Relaxed structures from a DFT study of an ordered monolayer of the phosphonic acid C10H6F17O3P (R-PO(OH)2 → RPO3* + H2, R = 1H,1H,2H,2H-perfluorodecyl) on bare Ru(0001)

They can include metastable forms, forms that only their symmetry keeps from distorting, and reference structures, such as a clean host or a free molecule. Many lattices were held, and may come from another functional. Learned potentials proposed many of the starting structures, and made any amorphous part.

A slab (20 C, 34 F, 8 H, 6 O, 2 P and 40 Ru atoms), relaxed in rev-vdW-DF2 with the first 20 atoms held:
110
Lattice="-8.091 -4.6713 0 1.3485 -7.007 0 0 0 42" pbc="T T F"
Ru -6.742 -10.121 1
Ru -5.394 -7.786 1
Ru -2.697 -7.786 1
Ru -6.743 -5.45 1
Ru -4.045 -5.45 1
Ru -1.348 -5.45 1
Ru -5.394 -3.114 1
Ru -2.697 -3.114 1
Ru 0 -3.114 1
Ru -1.349 -0.779 1
Ru -6.743 -8.564 3.126
Ru -4.046 -8.564 3.126
Ru -5.394 -6.228 3.126
Ru -2.697 -6.228 3.126
Ru 0 -6.228 3.126
Ru -6.743 -3.893 3.126
Ru -4.046 -3.893 3.126
Ru -1.349 -3.893 3.126
Ru -2.697 -1.557 3.126
Ru 0 -1.557 3.126
Ru -6.748 -10.129 5.258
Ru -4.049 -10.121 5.277
Ru -5.39 -7.788 5.281
Ru -2.7 -7.784 5.28
Ru -6.745 -5.453 5.268
Ru -4.041 -5.453 5.268
Ru -1.353 -5.45 5.286
Ru -2.693 -3.118 5.282
Ru -0.004 -3.117 5.285
Ru -1.35 -0.781 5.266
Ru -6.743 -8.533 7.312
Ru 0.017 -6.255 7.343
Ru -5.423 -6.249 7.312
Ru -6.762 -3.911 7.318
Ru -4.042 -3.893 7.338
Ru -2.677 -1.564 7.317
Ru 0.015 -1.576 7.316
Ru -4.056 -8.546 7.352
Ru -2.712 -6.235 7.362
Ru -1.332 -3.876 7.366
O -6.687 -3.912 9.345
O -4.164 -8.637 9.435
O -0.062 -6.3 9.403
O -2.603 -6.194 9.417
O -1.207 -4.007 9.428
O -4.125 -3.787 9.381
P -4.099 -10.128 9.865
P -1.301 -5.49 9.901
H -5.175 -5.475 11.513
H -6.89 -4.994 11.554
C -5.51 -3.31 11.645
C -1.28 -5.49 11.709
H -0.839 -7.626 11.905
H -2.568 -7.213 12.027
H -0.292 -5.107 12.018
C -5.892 -4.766 11.96
H -2.037 -4.763 12.049
H -4.905 -9.615 12.054
H -4.526 -3.051 12.065
C -1.552 -6.882 12.298
F -5.648 -7.322 13.278
F -7.708 -6.514 13.416
C -5.909 -4.971 13.456
C -1.426 -6.876 13.819
C -6.43 -6.374 13.894
F -2.55 -2.229 13.89
F -4.634 -4.802 13.961
F -6.712 -4.021 14.045
F -3.236 -8.365 14.091
F -0.111 -6.67 14.187
F -2.158 -5.846 14.363
C -1.923 -8.214 14.461
F -6.269 -8.988 15.324
C -6.424 -6.62 15.442
F -0.206 -3.433 15.476
C -7.005 -8.001 15.907
F -5.13 -6.536 15.871
C -1.839 -8.34 16.025
F -7.153 -5.629 16.027
F -3.008 -3.71 16.069
F -3.697 -9.834 16.202
F -1.879 -1.21 16.396
F -2.55 -7.314 16.573
C -3.746 -2.693 16.598
F -6.834 -10.579 17.397
C -6.976 -8.199 17.469
F -0.763 -5.002 17.552
F -5.681 -8.109 17.892
C 0.535 -4.899 17.963
F 0.392 -2.525 18.044
F -3.555 -5.205 18.178
C -3.713 -2.816 18.167
F -5.58 -4.309 18.33
F -2.421 -2.686 18.589
F -3.107 -8.81 18.697
C -4.275 -4.181 18.717
C 0.569 -5.088 19.52
F -0.662 -0.483 19.532
F -1.312 -6.59 19.673
F -6.23 -9.694 19.957
C -0.015 -6.45 20.026
F -0.147 -4.092 20.115
F -4.25 -6.736 20.306
C -4.221 -4.324 20.278
F -6.172 -5.707 20.582
F -2.92 -4.292 20.687
C -4.847 -5.648 20.837
F -4.891 -3.287 20.858
F 0.067 -6.472 21.376
F -4.666 -5.665 22.177

A slab (20 C, 34 F, 8 H, 6 O, 2 P and 40 Ru atoms), relaxed in rev-vdW-DF2 with the first 20 atoms held:
110
Lattice="1.3485 11.6784 0 -5.394 0 0 0 0 42" pbc="T T F"
Ru -2.697 1.557 1
Ru 0 1.557 1
Ru -4.045 3.893 1
Ru -1.348 3.893 1
Ru -2.697 6.228 1
Ru 0 6.228 1
Ru -4.045 8.564 1
Ru -1.349 8.564 1
Ru -2.697 10.9 1
Ru 0 10.9 1
Ru -4.045 0.779 3.126
Ru -1.349 0.779 3.126
Ru -2.697 3.114 3.126
Ru 0 3.114 3.126
Ru -4.045 5.45 3.126
Ru -1.349 5.45 3.126
Ru -2.697 7.786 3.126
Ru 0 7.786 3.126
Ru -4.045 10.121 3.126
Ru -1.349 10.121 3.126
Ru -4.047 8.569 5.249
Ru -2.699 1.556 5.272
Ru 0.002 1.557 5.271
Ru -4.045 3.889 5.278
Ru -1.347 3.891 5.263
Ru -2.695 6.23 5.278
Ru -0.002 6.226 5.279
Ru -1.345 8.561 5.262
Ru -2.696 10.891 5.254
Ru 0.002 10.904 5.265
Ru -4.049 0.736 7.34
Ru -1.351 0.746 7.314
Ru -2.689 3.107 7.338
Ru -0.002 3.113 7.337
Ru -4.047 5.454 7.314
Ru -2.704 7.816 7.318
Ru 0.015 7.808 7.328
Ru -4.063 10.135 7.302
Ru -1.329 10.138 7.301
Ru -1.357 5.453 7.354
O -4.078 0.777 9.413
O -2.758 2.984 9.383
O 0.084 3.037 9.377
O -1.427 5.618 9.431
O -0.039 7.776 9.38
O -2.6 7.904 9.357
P -4.05 2.266 9.871
P -1.359 7.108 9.871
H -1.396 9.439 11.437
C -4.072 2.287 11.666
H -4.615 4.402 11.73
C -1.397 7.259 11.665
H -3.271 1.626 12.027
H -5.035 1.847 11.977
H -2.886 4.079 12.029
H -2.438 7.074 11.978
H 0.155 8.767 11.992
H -0.765 6.482 12.119
C -0.939 8.67 12.081
C -3.908 3.709 12.216
F -1.128 11.302 13.095
C -1.353 8.968 13.507
F -4.4 6.082 13.604
F -2.734 8.971 13.598
C -4.177 3.72 13.708
F -0.114 3.415 13.951
C -0.845 10.342 14.041
F 0.512 10.265 14.155
F -3.417 2.757 14.335
C -3.864 5.085 14.389
F -2.508 5.25 14.39
F -0.889 7.992 14.36
F -2.614 11.491 15.139
F -1.385 1.023 15.441
C -1.467 10.805 15.413
C -4.422 5.245 15.845
F -0.364 5.492 15.753
F -3.57 7.472 15.864
F -1.778 9.707 16.157
C -1.87 0.046 16.265
F -4.236 4.073 16.512
C -3.767 6.398 16.682
F 0.514 10.968 16.735
F -3.526 1.577 17.062
F -2.564 5.96 17.149
F -0.262 7.639 17.445
C -2.574 0.708 17.504
F -0.824 2.329 17.697
C 0.753 6.855 17.906
F -1.828 11.397 18.226
F -3.029 8.562 18.332
C -1.604 1.502 18.453
F 0.226 5.748 18.508
F -2.872 3.476 18.897
C -3.829 7.664 18.98
F -0.798 0.616 19.109
F 0.031 9.462 19.337
C -2.348 2.382 19.518
F -3.044 6.796 19.683
C 0.671 8.454 19.993
F -3.362 1.658 20.08
F -0.339 3.51 20.191
F -0.261 7.603 20.521
C -1.442 2.902 20.682
F -2.955 9.905 20.73
C -3.948 9.107 21.185
F -2.147 3.801 21.406
F -1.066 1.894 21.497
F 0.576 9.861 21.896
F -3.421 8.172 22.004

A slab (20 C, 34 F, 8 H, 6 O, 2 P and 40 Ru atoms), relaxed in rev-vdW-DF2 with the first 20 atoms held:
110
Lattice="-8.091 -4.6713 0 1.3485 -7.007 0 0 0 42" pbc="T T F"
Ru -6.742 -10.121 1
Ru -5.394 -7.786 1
Ru -2.697 -7.786 1
Ru -6.743 -5.45 1
Ru -4.045 -5.45 1
Ru -1.348 -5.45 1
Ru -5.394 -3.114 1
Ru -2.697 -3.114 1
Ru 0 -3.114 1
Ru -1.349 -0.779 1
Ru -6.743 -8.564 3.126
Ru -4.046 -8.564 3.126
Ru -5.394 -6.228 3.126
Ru -2.697 -6.228 3.126
Ru 0 -6.228 3.126
Ru -6.743 -3.893 3.126
Ru -4.046 -3.893 3.126
Ru -1.349 -3.893 3.126
Ru -2.697 -1.557 3.126
Ru 0 -1.557 3.126
Ru -6.755 -10.123 5.282
Ru -4.053 -10.125 5.271
Ru -5.394 -7.794 5.269
Ru -2.696 -7.787 5.275
Ru -6.744 -5.455 5.281
Ru -4.047 -5.451 5.275
Ru -1.352 -5.453 5.282
Ru -2.699 -3.111 5.256
Ru 0.006 -3.116 5.285
Ru -1.347 -0.783 5.273
Ru -4.022 -8.55 7.31
Ru -1.359 -8.557 7.311
Ru -2.702 -6.262 7.317
Ru -6.748 -3.901 7.338
Ru -4.039 -3.877 7.316
Ru -1.364 -3.869 7.337
Ru -0.016 -1.554 7.319
Ru -6.734 -8.563 7.353
Ru -5.376 -6.252 7.352
Ru -0.027 -6.244 7.363
O -4.092 -3.894 9.343
O -6.841 -8.593 9.408
O -5.3 -6.157 9.434
O -0.13 -6.115 9.425
O -6.656 -3.983 9.379
O -1.29 -3.83 9.391
P -5.343 -4.666 9.864
P -0.047 -4.632 9.896
H -4.354 -9.336 11.538
H -3.97 -2.743 11.532
C -5.283 -4.479 11.644
C -0.075 -4.63 11.703
H -0.58 -2.509 11.909
H -6.929 -7.54 12.012
H 0.699 -5.337 12.046
H -4.516 -5.158 12.048
H -1.054 -5.037 12.009
C -4.948 -3.012 11.962
H -6.256 -4.771 12.067
C 0.16 -3.231 12.292
F -3.872 -7.481 13.279
F -1.791 -8.234 13.4
C -3.546 -9.825 13.458
C 0.051 -3.247 13.814
C -3.061 -8.408 13.89
F -0.238 -0.895 13.902
F -4.796 -10.041 14.002
F -4.04 -3.743 14.014
F -6.269 -6.381 14.069
F -1.253 -3.489 14.199
F 0.819 -4.259 14.342
C -7.572 -6.571 14.456
F -3.177 -5.788 15.305
C -3.067 -8.157 15.437
F -1.168 -6.709 15.477
F -4.363 -8.217 15.861
C -2.463 -6.785 15.899
C -7.642 -6.455 16.023
F -3.706 -2.151 16.03
F -6.45 -11.083 16.06
F -5.77 -4.981 16.198
F -0.857 -1.904 16.403
F -6.931 -7.484 16.563
C -7.072 -5.1 16.593
F -2.63 -4.201 17.396
C -2.496 -6.58 17.46
F -0.611 -5.113 17.52
F -3.792 -6.653 17.881
C -1.903 -5.214 17.949
F -1.786 -7.59 18.039
F -5.892 -9.588 18.172
C -7.107 -4.971 18.16
F -5.223 -3.5 18.303
F -0.311 -0.409 18.578
C -5.176 -10.62 18.705
F -6.381 -5.992 18.696
C -1.915 -5.029 19.507
F -2.039 -2.628 19.531
F -0.037 -3.525 19.628
F -3.201 -5.099 19.96
C -1.325 -3.668 20.006
F -1.188 -6.024 20.089
C -5.208 -10.473 20.266
F -5.233 -8.061 20.316
F -3.278 -9.046 20.504
F -6.502 -10.521 20.696
C -4.59 -9.14 20.812
F -5.864 -4.493 20.837
F -1.382 -3.652 21.358
F -4.717 -9.138 22.159

A slab (10 C, 17 F, 4 H, 3 O, 1 P and 24 Ru atoms), relaxed in rev-vdW-DF2 with the first 12 atoms held:
59
Lattice="-1.3485 7.007 0 -5.394 0 0 0 0 42" pbc="T T F"
Ru -5.394 1.557 1
Ru -2.697 1.557 1
Ru -4.045 3.893 1
Ru -1.349 3.893 1
Ru -5.394 6.228 1
Ru -2.697 6.228 1
Ru -4.045 0.779 3.126
Ru -1.349 0.779 3.126
Ru -5.394 3.114 3.126
Ru -2.697 3.114 3.126
Ru -4.045 5.45 3.126
Ru -1.349 5.45 3.126
Ru -1.346 3.892 5.248
Ru -5.398 1.559 5.279
Ru -2.688 1.558 5.279
Ru -4.045 3.892 5.263
Ru -5.393 6.225 5.255
Ru -2.695 6.231 5.277
Ru -4.046 0.81 7.309
Ru -5.383 3.099 7.315
Ru -2.709 3.094 7.313
Ru -4.059 5.433 7.334
Ru -1.334 5.43 7.334
Ru -1.345 0.808 7.37
O -3.975 5.457 9.373
O -1.414 5.454 9.38
O -1.346 0.675 9.467
P -2.694 6.186 9.889
H -3.416 3.937 11.354
C -2.725 5.983 11.678
H -1.685 4.063 11.753
C -2.682 4.473 11.978
H -3.657 6.44 12.049
H -1.875 6.517 12.132
F -3.895 2.039 12.909
F -1.74 2.182 13.437
C -3.013 4.182 13.425
C -2.992 2.652 13.748
F -4.277 4.661 13.728
F -2.123 4.815 14.263
F -4.239 0.109 14.72
F -2.072 0.236 15.218
C -3.33 2.258 15.227
C -3.313 0.715 15.525
F -4.577 2.735 15.52
F -2.413 2.859 16.039
F -5.918 5.197 16.579
C -3.64 0.345 17.02
F -3.736 5.317 17
F -4.886 0.818 17.315
C -4.964 5.814 17.335
F -2.722 0.955 17.825
F -0.897 3.322 18.503
F -4.112 3.33 18.82
C -5.23 5.46 18.84
C -5.277 3.928 19.156
F -6.428 5.986 19.228
F -4.238 5.994 19.609
F -5.47 3.777 20.487

A slab (10 C, 17 F, 4 H, 3 O, 1 P and 24 Ru atoms), relaxed in rev-vdW-DF2 with the first 12 atoms held:
59
Lattice="-1.3485 7.007 0 -5.394 0 0 0 0 42" pbc="T T F"
Ru -5.394 1.557 1
Ru -2.697 1.557 1
Ru -4.045 3.893 1
Ru -1.349 3.893 1
Ru -5.394 6.228 1
Ru -2.697 6.228 1
Ru -4.045 0.779 3.126
Ru -1.349 0.779 3.126
Ru -5.394 3.114 3.126
Ru -2.697 3.114 3.126
Ru -4.045 5.45 3.126
Ru -1.349 5.45 3.126
Ru -5.391 1.551 5.258
Ru -2.694 1.561 5.268
Ru -4.044 3.892 5.275
Ru -1.347 3.893 5.274
Ru -5.393 6.227 5.267
Ru -2.697 6.233 5.254
Ru -4.034 0.796 7.307
Ru -1.359 0.792 7.306
Ru -2.699 3.081 7.319
Ru -4.038 5.47 7.339
Ru -1.36 5.464 7.333
Ru -5.395 3.085 7.353
O -5.408 3.2 9.423
O -4.116 5.427 9.398
O -1.285 5.428 9.381
P -5.398 4.69 9.878
H -1.691 3.283 11.582
C -5.415 4.735 11.678
H -4.382 4.559 12.019
H -5.665 5.769 11.96
F -4.93 1.863 12.127
C -1.01 3.736 12.322
F -1.953 0.94 12.914
C -5.662 2.615 13.023
H -1.628 4.246 13.074
C -1.205 1.649 13.818
F -4.755 3.148 13.924
F -6.261 6.978 14.087
F -3.177 5.72 14.452
F -2.053 2.417 14.572
C -0.485 0.648 14.788
C -2.781 6.579 15.442
F -5.278 1.368 15.773
F -2.536 0.19 15.956
F -1.051 5.062 16.058
F -3.76 4.004 16.347
C -2.114 5.74 16.593
C -3.076 4.708 17.291
F -1.641 2.805 17.425
F -1.66 6.588 17.558
F -3.97 5.407 18.054
C -2.332 3.678 18.211
F -4.223 2.207 18.4
F -1.451 4.337 19.02
C -3.268 2.824 19.131
F -2.516 1.882 19.745
F -3.858 3.587 20.074

A slab (10 C, 17 F, 4 H, 3 O, 1 P and 24 Ru atoms), relaxed in rev-vdW-DF2 with the first 12 atoms held:
59
Lattice="-1.3485 7.007 0 -5.394 0 0 0 0 42" pbc="T T F"
Ru -5.394 1.557 1
Ru -2.697 1.557 1
Ru -4.045 3.893 1
Ru -1.349 3.893 1
Ru -5.394 6.228 1
Ru -2.697 6.228 1
Ru -4.045 0.779 3.126
Ru -1.349 0.779 3.126
Ru -5.394 3.114 3.126
Ru -2.697 3.114 3.126
Ru -4.045 5.45 3.126
Ru -1.349 5.45 3.126
Ru -5.391 1.562 5.269
Ru -2.694 1.552 5.26
Ru -4.044 3.891 5.276
Ru -1.348 3.889 5.277
Ru -5.393 6.232 5.251
Ru -2.696 6.227 5.264
Ru -4.056 0.79 7.305
Ru -1.337 0.795 7.305
Ru -5.396 3.078 7.323
Ru -4.055 5.465 7.331
Ru -1.34 5.466 7.328
Ru -2.698 3.081 7.369
O -1.41 5.424 9.366
O -3.969 5.451 9.377
O -2.713 3.209 9.464
P -2.696 4.704 9.883
H -2.133 6.985 11.289
C -2.642 4.888 11.673
H -1.691 4.441 12.008
C -2.712 6.389 12.015
H -3.753 6.743 11.984
H -3.465 4.324 12.139
F -5.264 1.837 13.034
F -2.052 1.688 13.424
F -6.196 6.285 13.421
C -2.132 6.675 13.38
C -0.827 1.179 13.771
F -2.796 5.96 14.358
F -0.859 3.785 14.757
C -0.594 1.464 15.291
F -4.251 3.096 15.431
C -5.596 2.951 15.617
F -4.983 0.663 15.742
F -1.748 1.148 15.952
F -4.984 5.485 16.526
C -5.971 3.366 17.081
F -1.925 3.553 17.116
C -5.259 4.677 17.591
F -5.644 2.346 17.928
F -1.75 6.091 18.002
F -4.089 4.321 18.189
F -3.327 0.418 18.484
C -6.096 5.491 18.631
C -5.294 6.613 19.372
F -1.178 4.629 19.581
F -4.813 0.342 20.104
F -4.369 6.089 20.205

A slab (10 C, 17 F, 4 H, 3 O, 1 P and 28 Ru atoms), relaxed in rev-vdW-DF2 with the first 14 atoms held:
63
Lattice="-5.394 -4.6713 0 1.3485 -7.007 0 0 0 42" pbc="T T F"
Ru -4.045 -10.121 1
Ru -2.697 -7.786 1
Ru 0 -7.786 1
Ru -4.045 -5.45 1
Ru -1.348 -5.45 1
Ru -2.697 -3.114 1
Ru 0 -3.114 1
Ru -4.045 -8.564 3.126
Ru -1.348 -8.564 3.126
Ru -2.697 -6.228 3.126
Ru 0 -6.228 3.126
Ru -4.045 -3.893 3.126
Ru -1.348 -3.893 3.126
Ru 0 -1.557 3.126
Ru -4.04 -10.124 5.267
Ru -2.696 -7.79 5.281
Ru 0.004 -7.787 5.278
Ru -4.042 -5.448 5.267
Ru -1.346 -5.447 5.282
Ru -2.696 -3.12 5.271
Ru 0.001 -3.118 5.287
Ru -1.361 -8.54 7.322
Ru -0.012 -6.253 7.322
Ru -2.667 -6.227 7.32
Ru -4.045 -3.895 7.323
Ru 0.005 -1.528 7.346
Ru -4.019 -8.583 7.358
Ru -1.376 -3.906 7.372
O -4.091 -8.492 9.427
O -0.012 -1.613 9.4
O -1.271 -3.857 9.459
P 0.009 -3.092 9.904
H -3.72 -6.189 11.292
C 0.074 -2.987 11.7
H -0.917 -2.64 12.031
C -4.196 -6.692 12.149
H 0.221 -3.998 12.11
F 0.961 -7.268 12.44
F -3.273 -3.888 12.366
H -3.41 -7.231 12.695
C -4.749 -5.615 13.057
C -3.68 -4.563 13.49
F -1.502 -8.668 13.831
F -2.603 -5.249 13.99
F -3.898 -9.868 14.075
F 0.12 -1.517 14.2
C -2.797 -10.524 14.563
C -1.721 -9.441 14.941
F -1.913 -3.067 15.283
F -0.711 -6.71 15.426
F -4.495 -4.189 15.695
F -3.286 -7.846 15.762
C -2.142 -8.497 16.128
C -1.062 -7.428 16.531
F 0.036 -8.086 17.006
F -0.068 -4.61 17.032
F -2.392 -9.261 17.229
F -2.606 -5.707 17.164
C -1.539 -6.417 17.632
C -0.462 -5.371 18.077
F 0.617 -5.976 18.616
F -1.919 -7.107 18.745
F -1.017 -4.565 19.01

A slab (10 C, 17 F, 4 H, 3 O, 1 P and 28 Ru atoms), relaxed in rev-vdW-DF2 with the first 14 atoms held:
63
Lattice="-5.394 -4.6713 0 1.3485 -7.007 0 0 0 42" pbc="T T F"
Ru -4.045 -10.121 1
Ru -2.697 -7.786 1
Ru 0 -7.786 1
Ru -4.045 -5.45 1
Ru -1.348 -5.45 1
Ru -2.697 -3.114 1
Ru 0 -3.114 1
Ru -4.045 -8.564 3.126
Ru -1.348 -8.564 3.126
Ru -2.697 -6.228 3.126
Ru 0 -6.228 3.126
Ru -4.045 -3.893 3.126
Ru -1.348 -3.893 3.126
Ru 0 -1.557 3.126
Ru -4.045 -10.124 5.287
Ru -2.694 -7.783 5.268
Ru 0.001 -7.783 5.281
Ru -4.04 -5.453 5.266
Ru -1.348 -5.455 5.27
Ru -2.696 -3.118 5.281
Ru 0.005 -3.117 5.28
Ru -1.319 -8.562 7.322
Ru -2.698 -6.23 7.323
Ru -1.361 -3.869 7.322
Ru -0.012 -1.582 7.321
Ru -4.04 -8.534 7.352
Ru -0.028 -6.24 7.367
Ru -4.02 -3.914 7.356
O -4.064 -8.628 9.416
O 0.078 -6.192 9.44
O -4.092 -3.835 9.426
P -4.032 -10.107 9.905
F -2.757 -7.261 11.536
C -4.004 -10.116 11.716
H 0.224 -3.579 11.841
H -2.998 -10.435 12.026
H 0.696 -6.244 12.023
C -4.406 -8.804 12.409
C -3.239 -7.862 12.674
F -2.38 -4.89 12.886
F -2.178 -8.556 13.233
F -4.75 -6.1 13.186
H 0.558 -4.375 13.392
C -3.643 -6.742 13.687
C -2.567 -5.648 14.01
F -1.384 -6.259 14.321
F -1.504 -2.935 14.476
F -4.094 -4.013 14.821
F -3.997 -7.366 14.855
C -2.964 -4.683 15.196
C -1.855 -3.642 15.588
F -0.764 -4.334 16.036
F -0.884 -0.837 15.982
F -2.043 -8.951 16.299
F -3.232 -5.421 16.309
C -2.286 -2.628 16.715
C -1.185 -1.579 17.089
F -0.065 -2.231 17.513
F -2.6 -3.334 17.841
F -1.329 -6.865 17.878
C -0.233 -7.575 18.218
F 0.801 -6.718 18.391
F -0.465 -8.213 19.384

A slab (10 C, 17 F, 4 H, 3 O, 1 P and 28 Ru atoms), relaxed in rev-vdW-DF2 with the first 14 atoms held:
63
Lattice="-5.394 -4.6713 0 1.3485 -7.007 0 0 0 42" pbc="T T F"
Ru -4.045 -10.121 1
Ru -2.697 -7.786 1
Ru 0 -7.786 1
Ru -4.045 -5.45 1
Ru -1.348 -5.45 1
Ru -2.697 -3.114 1
Ru 0 -3.114 1
Ru -4.045 -8.564 3.126
Ru -1.348 -8.564 3.126
Ru -2.697 -6.228 3.126
Ru 0 -6.228 3.126
Ru -4.045 -3.893 3.126
Ru -1.348 -3.893 3.126
Ru 0 -1.557 3.126
Ru -4.04 -10.122 5.287
Ru -2.696 -7.783 5.268
Ru 0.002 -7.787 5.276
Ru -4.039 -5.452 5.271
Ru -1.351 -5.453 5.266
Ru -2.698 -3.118 5.284
Ru 0.007 -3.117 5.281
Ru -1.322 -8.565 7.32
Ru -2.699 -6.228 7.323
Ru -0.027 -6.242 7.341
Ru -1.364 -3.871 7.322
Ru -0.015 -1.582 7.322
Ru -4.043 -8.535 7.362
Ru -4.019 -3.911 7.376
O -4.108 -8.64 9.433
O 0.065 -6.233 9.385
O -4.114 -3.828 9.471
P -4.077 -10.125 9.911
H -1.006 -5.411 11.287
C -4.257 -10.152 11.706
H -4.029 -11.185 12.016
C -0.311 -5.096 12.081
H -3.512 -9.487 12.171
H -0.414 -4.008 12.208
F -2.944 -6.21 12.531
F -0.489 -7.13 13.311
C -0.763 -5.773 13.359
C -2.302 -5.626 13.597
F -2.599 -4.288 13.589
F 0.364 -2.118 14.091
F -0.092 -5.263 14.449
F -2.549 -7.6 14.904
C -2.856 -6.268 14.918
C -4.409 -6.134 15.121
F -4.742 -4.813 15.068
F -1.73 -2.535 15.653
F -2.231 -5.673 15.973
F -4.608 -8.056 16.518
C -4.934 -6.732 16.481
F -0.066 -7.608 16.707
C -1.09 -1.928 16.695
F -2.501 -10.032 17.236
F -4.312 -6.087 17.51
F -1.32 -3.897 18.047
C -1.619 -2.567 18.027
C -1.817 -9.446 18.242
F -2.188 -8.149 18.331
F -1.015 -1.96 19.09
F -3.487 -3.059 19.4
